Relaxed point defects in SrCaTeSe (R3m)

Each is one defect in a periodic cell, named by the atoms that it adds and removes. Nearby atoms may have rearranged, and its site needn't be the most stable one. Unless it was free, the lattice is the bulk crystal's, which may come from another functional.

One Se vacancy (Ca12Se11Sr12Te12, charge +2), relaxed in r2SCAN+rVV10:
47
Lattice="-8.8845 2.5647 -7.287 -2.2211 -8.9766 -7.287 -11.1056 1.2824 7.287" pbc="T T T"
Sr -11.099 -6.403 -14.562
Ca -11.104 -3.565 -10.828
Se -13.301 -2.576 -9.079
Se -6.694 -6.427 -9.044
Se -8.919 -2.576 -9.044
Sr -17.81 -5.117 -7.299
Sr -11.101 -1.262 -7.271
Sr -13.499 -5.015 -7.184
Sr -8.717 -5.027 -7.15
Te -8.909 -7.684 -5.31
Te -11.114 -3.868 -5.308
Te -13.436 -0.057 -5.32
Te -4.395 -7.705 -5.168
Te -20.042 -3.874 -5.154
Te -15.634 -3.82 -5.219
Te -6.585 -3.799 -5.206
Te -8.879 0.055 -5.165
Ca -11.341 1.155 -3.574
Ca -6.423 1.149 -3.54
Ca -15.517 -6.415 -3.416
Ca -11.112 -6.413 -3.432
Ca -6.668 -6.406 -3.426
Ca -13.356 -2.589 -3.416
Ca -8.885 -2.566 -3.426
Ca -4.389 -2.528 -3.385
Ca -15.588 1.275 -3.415
Ca -17.807 -2.58 -3.349
Se -13.33 -5.133 -1.799
Se -8.908 -5.139 -1.813
Se -15.559 -1.284 -1.792
Se -11.073 -1.264 -1.827
Se -2.196 -1.263 -1.782
Se -6.667 -1.245 -1.791
Se -17.778 2.572 -1.798
Se -13.3 2.593 -1.826
Sr -6.711 -3.868 -0.061
Sr -13.295 0.024 -0.102
Sr -11.119 -3.881 -0.012
Sr -15.519 -3.841 -0.002
Sr -17.756 0.029 -0.002
Sr -4.426 0.002 0.015
Sr -8.877 -0.199 0.105
Te -13.302 -2.449 1.961
Te -15.443 1.252 1.96
Te -11.072 1.309 1.95
Te -8.907 -2.643 2.068
Ca -11.096 -1.244 3.872

One Se vacancy (Ca12Se11Sr12Te12, charge +1, atomic moments summing to 0.2 μB), relaxed in r2SCAN+rVV10:
47
Lattice="-8.8845 2.5647 -7.287 -2.2211 -8.9766 -7.287 -11.1056 1.2824 7.287" pbc="T T T"
Ca -11.107 -3.697 -10.756
Se -6.672 -6.419 -9.064
Se -13.315 -2.562 -9.08
Se -8.9 -2.561 -9.064
Sr -17.791 -5.118 -7.295
Sr -13.377 -5.089 -7.268
Sr -11.102 -1.265 -7.279
Sr -8.83 -5.093 -7.249
Te -8.894 -7.687 -5.279
Te -11.108 -3.852 -5.279
Te -15.575 -3.845 -5.251
Te -13.376 -0.022 -5.281
Te -4.416 -7.7 -5.202
Te -20.017 -3.858 -5.197
Te -6.638 -3.829 -5.242
Te -8.88 0.033 -5.203
Ca -11.233 1.215 -3.484
Ca -6.538 1.215 -3.469
Ca -15.527 -6.414 -3.417
Ca -11.111 -6.411 -3.424
Ca -6.67 -6.407 -3.42
Ca -17.779 -2.564 -3.393
Ca -13.345 -2.579 -3.418
Ca -8.887 -2.567 -3.42
Ca -4.421 -2.546 -3.401
Ca -15.574 1.281 -3.417
Se -13.33 -5.128 -1.793
Se -8.898 -5.132 -1.8
Se -15.555 -1.281 -1.793
Se -11.094 -1.276 -1.809
Se -6.661 -1.264 -1.793
Se -2.209 -1.27 -1.787
Se -17.774 2.57 -1.793
Se -13.322 2.581 -1.809
Sr -13.322 -7.685 0.004
Sr -11.113 -3.863 -0.009
Sr -6.686 -3.855 -0.033
Sr -15.535 -3.843 -0.002
Sr -8.88 -0.054 0.019
Sr -17.763 0.016 -0.003
Sr -13.314 0.013 -0.05
Sr -4.43 0.004 0.007
Te -8.899 -2.58 2.032
Te -13.317 -2.515 2.003
Te -15.503 1.274 2.002
Te -11.091 1.296 1.995
Ca -11.1 -1.256 3.871

One Te vacancy (Ca12Se12Sr12Te11, charge +2), relaxed in r2SCAN+rVV10:
47
Lattice="-8.8845 2.5647 -7.287 -2.2211 -8.9766 -7.287 -11.1056 1.2824 7.287" pbc="T T T"
Ca -11.259 -3.761 -10.553
Se -11.07 -6.391 -9.128
Se -6.707 -6.394 -9.128
Se -8.892 -2.611 -9.127
Se -13.37 -2.553 -9.04
Sr -17.666 -5.198 -7.428
Sr -13.328 -5.139 -7.264
Sr -8.894 -5.135 -7.282
Sr -4.442 -5.137 -7.291
Sr -15.568 -1.294 -7.263
Sr -11.106 -1.279 -7.27
Sr -6.67 -1.279 -7.29
Te -8.879 -7.707 -5.251
Te -4.342 -7.689 -5.273
Te -6.666 -3.851 -5.262
Te -11.115 -3.835 -5.252
Te -13.325 0.002 -5.261
Te -8.83 0.085 -5.272
Te -15.648 -3.862 -5.245
Ca -15.573 -6.414 -3.427
Ca -11.103 -6.411 -3.424
Ca -6.656 -6.413 -3.437
Ca -13.337 -2.554 -3.439
Ca -8.881 -2.56 -3.438
Ca -4.46 -2.578 -3.431
Ca -15.544 1.268 -3.439
Ca -11.093 1.29 -3.434
Ca -17.625 -2.481 -3.258
Ca -6.665 1.106 -3.266
Se -13.314 -5.14 -1.77
Se -8.912 -5.145 -1.763
Se -15.509 -1.259 -1.755
Se -6.674 -1.326 -1.754
Se -2.265 -1.308 -1.828
Se -11.099 -1.242 -1.82
Se -17.772 2.581 -1.77
Se -13.289 2.551 -1.82
Sr -11.113 -3.724 -0.143
Sr -13.314 0.007 0.021
Sr -8.894 0.004 0.023
Sr -4.44 -0.001 0.017
Te -13.294 -2.64 2.022
Te -8.947 -2.647 2.042
Te -15.595 1.344 2.026
Te -11.111 1.278 2.053
Ca -11.12 -1.305 3.859
Sr -11.215 1.219 7.131

One Te vacancy (Ca12Se12Sr12Te11, charge +1, atomic moments summing to 0.2 μB), relaxed in r2SCAN+rVV10:
47
Lattice="-8.8845 2.5647 -7.287 -2.2211 -8.9766 -7.287 -11.1056 1.2824 7.287" pbc="T T T"
Ca -11.162 -3.819 -10.65
Se -11.088 -6.402 -9.11
Se -6.692 -6.4 -9.115
Se -13.329 -2.566 -9.072
Se -8.89 -2.596 -9.114
Sr -17.778 -5.13 -7.319
Sr -13.336 -5.134 -7.282
Sr -8.891 -5.133 -7.282
Sr -4.45 -5.134 -7.293
Sr -11.103 -1.276 -7.284
Sr -6.671 -1.288 -7.292
Te -8.881 -7.706 -5.257
Te -4.392 -7.695 -5.263
Te -15.603 -3.854 -5.252
Te -6.664 -3.85 -5.255
Te -11.115 -3.838 -5.258
Te -13.327 0.001 -5.261
Te -8.859 0.044 -5.261
Ca -15.554 -6.417 -3.424
Ca -11.106 -6.413 -3.426
Ca -6.662 -6.416 -3.423
Ca -13.334 -2.563 -3.425
Ca -8.886 -2.564 -3.424
Ca -4.443 -2.567 -3.423
Ca -17.721 -2.537 -3.361
Ca -6.666 1.219 -3.362
Ca -15.549 1.274 -3.425
Ca -11.114 1.277 -3.415
Se -13.327 -5.133 -1.787
Se -8.895 -5.135 -1.785
Se -15.55 -1.284 -1.785
Se -11.107 -1.294 -1.787
Se -6.666 -1.284 -1.786
Se -2.216 -1.28 -1.792
Se -17.772 2.566 -1.787
Se -13.338 2.569 -1.787
Sr -11.11 -3.854 -0.032
Sr -6.668 -3.85 -0.002
Sr -13.329 -0.001 0.004
Sr -8.893 -0.006 0.005
Sr -4.436 0 0.002
Te -13.311 -2.606 2.027
Te -8.916 -2.609 2.035
Te -15.576 1.315 2.029
Te -11.11 1.278 2.032
Ca -11.112 -1.288 3.864
Sr -11.104 1.283 7.246

One Sr vacancy (Ca12Se12Sr11Te12, charge -2), relaxed in r2SCAN+rVV10:
47
Lattice="-8.8845 2.5647 -7.287 -2.2211 -8.9766 -7.287 -11.1056 1.2824 7.287" pbc="T T T"
Ca -11.103 -3.871 -10.729
Se -6.647 -6.418 -9.067
Se -13.322 -2.561 -9.055
Se -8.879 -2.553 -9.067
Se -11.099 -6.412 -9.047
Sr -17.86 -5.136 -7.289
Sr -13.334 -5.121 -7.294
Sr -8.864 -5.122 -7.297
Sr -11.054 -1.206 -7.29
Te -8.878 -7.691 -5.276
Te -15.562 -3.869 -5.271
Te -11.095 -3.85 -5.277
Te -6.647 -3.843 -5.274
Te -13.331 -0.004 -5.257
Te -4.417 -7.707 -5.23
Te -20.003 -3.859 -5.223
Te -8.881 0.022 -5.23
Ca -11.149 -6.44 -3.362
Ca -6.635 -6.431 -3.434
Ca -17.785 -2.579 -3.426
Ca -13.333 -2.581 -3.419
Ca -4.437 -2.567 -3.413
Ca -8.882 -2.537 -3.435
Ca -15.562 1.278 -3.417
Ca -11.078 1.294 -3.439
Ca -6.679 1.289 -3.444
Ca -15.492 -6.445 -3.34
Se -13.322 -5.045 -1.862
Se -2.297 -1.33 -1.858
Se -17.69 2.522 -1.862
Se -8.884 -5.133 -1.803
Se -15.559 -1.293 -1.777
Se -11.109 -1.287 -1.776
Se -6.654 -1.286 -1.768
Se -13.33 2.559 -1.774
Sr -15.492 -3.919 0.003
Sr -11.152 -3.929 -0.003
Sr -6.673 -3.856 -0.004
Sr -13.335 -0.009 -0.012
Sr -8.877 -0.016 -0.007
Sr -4.346 0.002 -0.003
Sr -17.8 0.079 0.003
Te -13.307 -2.56 2.036
Te -8.905 -2.573 2.017
Te -15.528 1.288 2.035
Te -11.105 1.276 2.015
Ca -11.102 -1.225 3.947

One Ca vacancy (Ca11Se12Sr12Te12, charge -1, atomic moments summing to 0.6 μB), relaxed in r2SCAN+rVV10:
47
Lattice="-8.8845 2.5647 -7.287 -2.2211 -8.9766 -7.287 -11.1056 1.2824 7.287" pbc="T T T"
Ca -11.095 -3.843 -10.706
Se -11.107 -6.415 -9.087
Se -6.689 -6.403 -9.078
Se -13.297 -2.555 -9.098
Se -8.887 -2.596 -9.077
Sr -17.822 -5.095 -7.407
Sr -13.328 -5.113 -7.294
Sr -8.912 -5.149 -7.256
Sr -4.464 -5.118 -7.283
Sr -15.512 -1.264 -7.285
Sr -11.101 -1.293 -7.283
Sr -6.662 -1.311 -7.284
Te -4.439 -7.688 -5.251
Te -19.993 -3.852 -5.274
Te -15.576 -3.859 -5.281
Te -8.876 -0.008 -5.252
Te -8.924 -7.695 -5.246
Te -11.126 -3.885 -5.245
Te -6.666 -3.852 -5.238
Te -13.316 0.002 -5.232
Ca -15.507 -6.368 -3.386
Ca -6.714 -6.404 -3.394
Ca -17.776 -2.573 -3.423
Ca -13.333 -2.621 -3.417
Ca -8.899 -2.617 -3.393
Ca -4.42 -2.556 -3.419
Ca -15.598 1.305 -3.419
Ca -11.096 1.284 -3.419
Ca -6.651 1.283 -3.42
Se -15.557 -1.29 -1.805
Se -11.101 -1.28 -1.8
Se -6.638 -1.266 -1.81
Se -2.217 -1.283 -1.799
Se -13.32 2.562 -1.801
Se -13.446 -5.067 -1.743
Se -8.754 -5.057 -1.741
Se -17.772 2.427 -1.742
Sr -13.282 -7.671 -0.097
Sr -11.1 -3.914 -0.12
Sr -13.33 -0.004 -0.051
Sr -8.866 -0.012 -0.006
Sr -4.447 0.007 0.006
Te -8.908 -2.589 2.006
Te -13.288 -2.543 2.02
Te -15.507 1.298 2.019
Te -11.062 1.304 2.054
Ca -11.044 -1.273 3.902

One interstitial Sr atom (Ca12Se12Sr13Te12, charge +2), relaxed in r2SCAN+rVV10:
49
Lattice="-8.8845 2.5647 -7.287 -2.2211 -8.9766 -7.287 -11.1056 1.2824 7.287" pbc="T T T"
Ca -11.108 -3.935 -10.685
Se -11.142 -6.434 -9.081
Se -6.707 -6.381 -9.064
Se -13.335 -2.599 -9.086
Se -8.878 -2.618 -9.065
Sr -8.958 -5.171 -7.3
Sr -17.734 -5.066 -7.332
Sr -13.341 -5.109 -7.337
Sr -4.49 -5.125 -7.288
Sr -6.68 -1.327 -7.287
Sr -22.149 -5.095 -7.238
Sr -11.097 -1.332 -7.25
Te -8.923 -7.702 -5.26
Te -4.44 -7.679 -5.272
Te -11.134 -3.874 -5.259
Te -6.763 -3.906 -5.312
Te -19.954 -3.828 -5.256
Te -15.537 -3.781 -5.303
Te -13.315 0.005 -5.268
Te -8.865 -0.009 -5.271
Ca -8.935 -2.559 -3.451
Ca -13.301 -2.545 -3.451
Ca -15.515 1.294 -3.452
Ca -11.083 1.294 -3.481
Ca -6.682 -6.459 -3.449
Ca -11.037 -6.372 -3.368
Ca -17.778 -2.573 -3.422
Ca -6.739 1.323 -3.398
Ca -15.535 -5.955 -3.277
Ca -4.852 -2.8 -3.341
Se -13.291 -5.072 -1.757
Se -8.843 -5.107 -1.816
Se -15.573 -1.297 -1.825
Se -11.088 -1.286 -1.832
Se -6.699 -1.274 -1.799
Se -17.698 2.567 -1.757
Se -13.32 2.581 -1.831
Se -2.201 -1.269 -1.512
Sr -13.325 -0.001 -0.32
Sr -11.031 -3.851 -0.046
Sr -6.636 -3.834 -0.019
Sr -8.874 -0.025 -0.049
Sr -4.483 0.031 0.038
Te -13.308 -2.741 1.986
Te -8.817 -2.593 1.985
Te -15.686 1.381 1.991
Te -10.955 1.367 1.998
Sr -13.321 -0.003 3.027
Ca -10.695 -1.5 4.009

One interstitial Ca atom (Ca13Se12Sr12Te12, charge +2), relaxed in r2SCAN+rVV10:
49
Lattice="-8.8845 2.5647 -7.287 -2.2211 -8.9766 -7.287 -11.1056 1.2824 7.287" pbc="T T T"
Ca -11.105 -3.925 -10.681
Se -11.137 -6.432 -9.076
Se -6.701 -6.381 -9.054
Se -13.335 -2.605 -9.076
Se -8.875 -2.613 -9.057
Sr -8.941 -5.162 -7.29
Sr -22.164 -5.104 -7.264
Sr -17.741 -5.078 -7.321
Sr -13.339 -5.118 -7.321
Sr -4.474 -5.111 -7.282
Sr -11.099 -1.324 -7.265
Sr -6.664 -1.322 -7.284
Te -8.919 -7.7 -5.259
Te -4.437 -7.676 -5.284
Te -11.128 -3.87 -5.261
Te -6.735 -3.891 -5.298
Te -19.968 -3.838 -5.262
Te -15.541 -3.795 -5.292
Te -13.309 0.009 -5.272
Te -8.864 -0.009 -5.282
Ca -13.304 -2.552 -3.457
Ca -15.523 1.296 -3.457
Ca -11.076 1.298 -3.482
Ca -11.042 -6.374 -3.37
Ca -6.679 -6.447 -3.444
Ca -17.784 -2.579 -3.422
Ca -8.923 -2.564 -3.446
Ca -6.728 1.318 -3.394
Ca -15.542 -6.009 -3.272
Ca -4.8 -2.77 -3.31
Se -13.296 -5.074 -1.756
Se -8.852 -5.112 -1.806
Se -15.571 -1.297 -1.831
Se -11.084 -1.288 -1.833
Se -6.704 -1.272 -1.788
Se -17.705 2.563 -1.758
Se -13.319 2.584 -1.832
Se -2.219 -1.274 -1.671
Sr -13.324 0 -0.329
Sr -11.045 -3.852 -0.034
Sr -6.646 -3.841 -0.008
Sr -8.88 -0.02 -0.033
Sr -4.478 0.026 0.026
Te -13.308 -2.67 2.022
Te -8.831 -2.59 1.998
Te -15.631 1.345 2.023
Te -11.015 1.333 2.034
Ca -13.324 -0.001 2.959
Ca -10.747 -1.481 4.009

Se in place of one Sr atom (Ca12Se13Sr11Te12, charge +2), relaxed in r2SCAN+rVV10:
48
Lattice="-8.8845 2.5647 -7.287 -2.2211 -8.9766 -7.287 -11.1056 1.2824 7.287" pbc="T T T"
Se -11.124 -6.414 -14.097
Ca -11.102 -3.787 -10.642
Se -11.111 -6.414 -9.139
Se -6.678 -6.378 -9.111
Se -13.367 -2.599 -9.132
Se -8.864 -2.593 -9.109
Sr -11.159 -1.29 -7.375
Sr -17.753 -5.197 -7.346
Sr -13.318 -5.122 -7.274
Sr -8.895 -5.135 -7.302
Sr -15.559 -1.288 -7.256
Te -4.232 -7.833 -5.465
Te -20.226 -3.982 -5.467
Te -8.901 0.254 -5.469
Te -8.823 -7.69 -5.255
Te -6.662 -3.851 -5.27
Te -11.072 -3.794 -5.251
Te -13.306 0.015 -5.281
Te -15.615 -3.869 -5.243
Ca -15.504 -6.441 -3.372
Ca -11.138 -6.434 -3.369
Ca -13.327 -2.562 -3.445
Ca -4.433 -2.561 -3.439
Ca -15.549 1.283 -3.444
Ca -11.16 1.252 -3.357
Ca -6.612 1.255 -3.358
Ca -6.78 -6.342 -3.328
Ca -8.881 -2.7 -3.331
Ca -17.659 -2.5 -3.324
Se -13.323 -5.145 -1.769
Se -15.497 -1.253 -1.797
Se -11.062 -1.266 -1.844
Se -6.713 -1.3 -1.847
Se -17.773 2.569 -1.773
Se -13.29 2.595 -1.842
Se -8.911 -5.145 -1.744
Se -2.199 -1.27 -1.745
Sr -15.506 -3.808 -0.068
Sr -11.153 -3.799 -0.059
Sr -17.714 0.017 -0.066
Sr -4.477 -0.04 -0.09
Sr -13.299 0.016 0.009
Sr -8.873 0.004 0.01
Te -13.324 -2.566 2.04
Te -8.937 -2.613 2.043
Te -15.548 1.284 2.042
Te -11.081 1.293 2.03
Ca -11.106 -1.232 3.917

Se in place of one Sr atom (Ca12Se13Sr11Te12, charge -2), relaxed in r2SCAN+rVV10:
48
Lattice="-8.8845 2.5647 -7.287 -2.2211 -8.9766 -7.287 -11.1056 1.2824 7.287" pbc="T T T"
Ca -11.076 -3.884 -10.698
Se -6.672 -6.396 -9.059
Se -11.106 -6.441 -9.025
Se -13.324 -2.605 -9.043
Se -8.858 -2.565 -9.044
Sr -17.846 -5.164 -7.252
Sr -13.335 -5.153 -7.267
Sr -8.89 -5.142 -7.301
Sr -15.556 -1.312 -7.283
Sr -11.05 -1.24 -7.286
Sr -4.538 -5.063 -7.201
Sr -6.697 -1.176 -7.248
Te -8.772 -7.762 -5.349
Te -11.096 -3.859 -5.277
Te -13.32 0.048 -5.306
Te -19.957 -3.9 -5.151
Te -15.551 -3.883 -5.241
Te -6.738 -3.83 -5.209
Te -8.894 0.005 -5.202
Te -4.447 -7.737 -5.116
Ca -10.924 -6.589 -3.497
Ca -13.346 -2.399 -3.501
Ca -6.653 -6.437 -3.382
Ca -17.776 -2.59 -3.413
Ca -4.462 -2.608 -3.405
Ca -8.934 -2.544 -3.377
Ca -11.08 1.244 -3.385
Ca -15.557 1.251 -3.431
Ca -6.675 1.259 -3.412
Ca -15.405 -6.47 -3.203
Se -12.968 -4.979 -2.382
Se -2.306 -1.457 -1.9
Se -17.657 2.496 -1.874
Se -8.866 -5.175 -1.779
Se -15.552 -1.279 -1.773
Se -6.648 -1.306 -1.753
Se -13.33 2.532 -1.759
Se -11.138 -1.308 -1.741
Se -13.973 -6.104 -0.414
Sr -4.231 0.011 -0.069
Sr -11.272 -4.07 -0.005
Sr -8.871 -0.055 0.001
Sr -13.335 -0.016 0.034
Te -13.321 -2.584 2.042
Te -8.929 -2.62 1.992
Te -11.082 1.238 2.023
Te -15.511 1.274 2.087
Ca -11.091 -1.266 3.933

Se in place of one Sr atom (Ca12Se13Sr11Te12, charge -4), relaxed in r2SCAN+rVV10:
48
Lattice="-8.8845 2.5647 -7.287 -2.2211 -8.9766 -7.287 -11.1056 1.2824 7.287" pbc="T T T"
Ca -11.107 -3.848 -10.733
Se -11.082 -6.398 -9.059
Se -13.383 -2.638 -9.057
Se -6.638 -6.405 -9.046
Se -8.865 -2.545 -9.048
Sr -13.326 -5.128 -7.262
Sr -8.901 -5.138 -7.31
Sr -15.565 -1.292 -7.278
Sr -11.05 -1.251 -7.305
Sr -17.801 -5.153 -7.235
Te -8.918 -7.676 -5.255
Te -11.107 -3.88 -5.258
Te -6.746 -3.898 -5.312
Te -13.25 0.042 -5.343
Te -4.44 -7.685 -5.213
Te -15.536 -3.864 -5.237
Te -19.977 -3.839 -5.184
Te -8.875 -0.007 -5.212
Ca -4.643 -2.679 -3.503
Ca -13.316 -2.385 -3.508
Ca -15.385 1.202 -3.511
Ca -6.68 -6.469 -3.411
Ca -17.753 -2.557 -3.406
Ca -8.943 -2.553 -3.409
Ca -11.035 1.322 -3.432
Ca -6.665 1.281 -3.446
Ca -15.277 -6.586 -3.042
Ca -11.401 -6.584 -3.008
Se -13.287 -4.538 -1.877
Se -2.781 -1.601 -1.875
Se -17.228 2.304 -1.876
Se -8.904 -5.141 -1.754
Se -15.554 -1.285 -1.776
Se -6.757 -1.295 -1.768
Se -11.09 -1.203 -1.769
Se -13.248 2.542 -1.771
Sr -15.467 -3.887 0.019
Sr -13.35 -0.011 0.009
Sr -8.884 0 0.027
Sr -4.394 0.033 -0.015
Sr -17.764 0.092 0.018
Sr -11.144 -3.867 0.051
Te -11.115 1.28 1.968
Te -13.303 -2.523 2.096
Te -8.897 -2.546 2.052
Te -15.503 1.282 2.096
Ca -11.115 -0.963 4.239
Se -11.14 1.256 5.987

Se in place of one Sr atom (Ca12Se13Sr11Te12, charge -1, atomic moments summing to 0.6 μB), loosely relaxed in r2SCAN+rVV10:
48
Lattice="-8.8845 2.5647 -7.287 -2.2211 -8.9766 -7.287 -11.1056 1.2824 7.287" pbc="T T T"
Ca -11.005 -3.847 -10.666
Se -6.692 -6.385 -9.091
Se -13.31 -2.606 -9.085
Se -8.848 -2.554 -9.053
Se -11.091 -6.426 -9.039
Se -3.216 -7.871 -7.491
Sr -17.836 -5.148 -7.275
Sr -13.317 -5.137 -7.278
Sr -8.884 -5.128 -7.294
Sr -15.515 -1.293 -7.285
Sr -11.045 -1.249 -7.283
Te -8.798 -7.715 -5.31
Te -6.67 -3.855 -5.278
Te -13.292 0.045 -5.288
Te -19.988 -3.868 -5.221
Te -15.539 -3.874 -5.248
Te -11.101 -3.865 -5.234
Te -8.882 0.015 -5.232
Te -4.411 -7.76 -5.09
Ca -13.336 -2.469 -3.468
Ca -11.023 -6.516 -3.423
Ca -6.706 -6.374 -3.379
Ca -17.781 -2.58 -3.437
Ca -4.465 -2.612 -3.447
Ca -8.876 -2.539 -3.42
Ca -11.04 1.168 -3.354
Ca -15.527 1.283 -3.423
Ca -6.68 1.286 -3.445
Ca -15.52 -6.468 -3.313
Se -13.17 -5.025 -2.007
Se -2.305 -1.448 -1.926
Se -17.66 2.519 -1.873
Se -8.858 -5.137 -1.783
Se -15.536 -1.275 -1.794
Se -6.635 -1.296 -1.775
Se -13.282 2.564 -1.805
Se -11.103 -1.32 -1.743
Sr -4.296 0.017 -0.092
Sr -11.101 -3.932 0.033
Sr -15.57 -3.824 -0.037
Sr -13.323 -0.009 0.013
Sr -8.845 -0.022 0.007
Sr -17.786 0.101 0.005
Te -13.321 -2.607 2.008
Te -8.867 -2.581 2.013
Te -15.519 1.278 2.046
Te -11.086 1.265 2.033
Ca -11.067 -1.257 3.917

Se in place of one Sr atom (Ca12Se13Sr11Te12, charge -3, atomic moments summing to 0.6 μB), relaxed in r2SCAN+rVV10:
48
Lattice="-8.8845 2.5647 -7.287 -2.2211 -8.9766 -7.287 -11.1056 1.2824 7.287" pbc="T T T"
Ca -11.096 -3.848 -10.73
Se -11.08 -6.396 -9.059
Se -13.357 -2.602 -9.055
Se -6.627 -6.407 -9.046
Se -8.863 -2.534 -9.05
Sr -13.311 -5.11 -7.272
Sr -8.894 -5.13 -7.311
Sr -15.54 -1.281 -7.265
Sr -11.039 -1.24 -7.269
Sr -17.773 -5.128 -7.231
Te -6.725 -3.881 -5.317
Te -13.272 0.029 -5.286
Te -8.922 -7.661 -5.241
Te -4.434 -7.679 -5.203
Te -15.517 -3.863 -5.217
Te -11.097 -3.882 -5.244
Te -19.981 -3.841 -5.215
Te -8.867 -0.003 -5.192
Ca -4.624 -2.663 -3.51
Ca -15.422 1.251 -3.454
Ca -6.669 -6.447 -3.407
Ca -17.761 -2.563 -3.407
Ca -8.921 -2.553 -3.403
Ca -13.296 -2.447 -3.448
Ca -11.042 1.32 -3.426
Ca -6.658 1.292 -3.441
Ca -15.355 -6.53 -3.161
Ca -11.329 -6.542 -3.142
Se -13.247 -4.712 -1.85
Se -2.753 -1.559 -1.859
Se -17.34 2.432 -1.854
Se -8.881 -5.126 -1.753
Se -15.552 -1.28 -1.765
Se -6.721 -1.291 -1.765
Se -11.085 -1.222 -1.754
Se -13.256 2.559 -1.758
Sr -15.459 -3.894 0.019
Sr -13.341 -0.002 0.006
Sr -8.867 0.005 0.014
Sr -4.405 0.045 0.031
Sr -17.773 0.116 0.016
Sr -11.115 -3.857 0.052
Te -11.103 1.286 1.968
Te -13.299 -2.523 2.084
Te -8.877 -2.536 2.066
Te -15.501 1.29 2.083
Ca -11.099 -1.087 4.092
Se -11.445 1.015 5.987

Se in place of one Ca atom (Ca11Se13Sr12Te12, charge +2), loosely relaxed in r2SCAN+rVV10:
48
Lattice="-8.8845 2.5647 -7.287 -2.2211 -8.9766 -7.287 -11.1056 1.2824 7.287" pbc="T T T"
Ca -11.119 -3.85 -10.712
Se -11.117 -6.411 -9.042
Se -6.692 -6.424 -9.043
Se -13.309 -2.556 -9.048
Se -8.919 -2.579 -9.041
Sr -17.811 -5.116 -7.319
Sr -13.378 -5.118 -7.342
Sr -8.862 -5.115 -7.338
Sr -4.458 -5.126 -7.255
Sr -15.558 -1.282 -7.277
Sr -6.677 -1.29 -7.257
Sr -11.123 -1.219 -7.341
Te -4.502 -7.699 -5.251
Te -15.558 -3.855 -5.263
Te -20.021 -3.859 -5.249
Te -6.69 -3.859 -5.237
Te -8.931 -0.055 -5.248
Te -13.345 0.002 -5.25
Te -9.075 -7.584 -5.057
Te -11.107 -4.05 -5.048
Se -11.111 -6.384 -3.704
Ca -15.601 -6.358 -3.361
Ca -17.798 -2.579 -3.424
Ca -13.413 -2.554 -3.359
Ca -4.442 -2.558 -3.438
Ca -15.598 1.222 -3.353
Ca -11.119 1.279 -3.402
Ca -6.679 1.277 -3.427
Ca -6.628 -6.368 -3.349
Ca -8.824 -2.545 -3.34
Se -13.328 -5.139 -1.835
Se -8.913 -5.135 -1.846
Se -15.581 -1.298 -1.768
Se -11.129 -1.276 -1.779
Se -6.649 -1.26 -1.758
Se -2.23 -1.275 -1.799
Se -17.788 2.552 -1.812
Se -13.339 2.55 -1.781
Sr -13.373 -0.021 -0.059
Sr -8.903 -0.038 -0.052
Sr -11.114 -3.875 -0.025
Sr -4.41 -0.025 -0.043
Te -8.898 -2.564 2.028
Te -13.292 -2.519 2.027
Te -15.5 1.296 2.024
Te -10.927 1.39 2.235
Ca -11.083 -1.346 3.936
Sr -11.099 1.283 7.264

Se in place of one Ca atom (Ca11Se13Sr12Te12, charge -2), relaxed in r2SCAN+rVV10:
48
Lattice="-8.8845 2.5647 -7.287 -2.2211 -8.9766 -7.287 -11.1056 1.2824 7.287" pbc="T T T"
Ca -11.112 -3.866 -10.7
Se -11.135 -6.435 -9.095
Se -6.71 -6.428 -9.102
Se -13.323 -2.57 -9.118
Se -8.9 -2.617 -9.118
Sr -17.927 -5.052 -7.515
Sr -13.354 -5.155 -7.276
Sr -8.941 -5.177 -7.267
Sr -4.518 -5.135 -7.291
Sr -6.681 -1.384 -7.289
Sr -11.085 -1.269 -7.348
Sr -15.422 -1.228 -7.205
Te -11.148 -3.802 -5.397
Te -4.333 -7.774 -5.336
Te -8.869 -7.727 -5.275
Te -15.617 -3.872 -5.318
Te -6.693 -3.882 -5.261
Te -8.881 -0.009 -5.279
Te -20.01 -3.864 -5.237
Te -13.278 0.003 -5.226
Ca -6.553 -6.553 -3.559
Ca -15.568 -6.435 -3.488
Ca -13.314 -2.669 -3.451
Ca -9.002 -2.673 -3.436
Ca -17.782 -2.598 -3.426
Ca -4.504 -2.539 -3.428
Ca -11.08 1.248 -3.413
Ca -15.58 1.285 -3.434
Ca -6.691 1.261 -3.426
Se -10.733 -5.565 -2.134
Se -13.597 -5.091 -1.782
Se -8.342 -5.094 -1.847
Se -15.546 -1.328 -1.827
Se -11.117 -1.293 -1.786
Se -6.682 -1.285 -1.799
Se -2.237 -1.282 -1.832
Se -17.793 2.254 -1.781
Se -13.329 2.532 -1.83
Sr -13.19 -7.675 -0.199
Sr -13.357 0.011 -0.019
Sr -8.892 0.019 0.039
Sr -4.441 0.004 -0.021
Sr -11.215 -3.791 0.083
Te -8.882 -2.603 2
Te -15.6 1.312 1.974
Te -11.135 1.261 1.998
Te -13.414 -2.556 2.06
Ca -11.094 -1.267 3.837
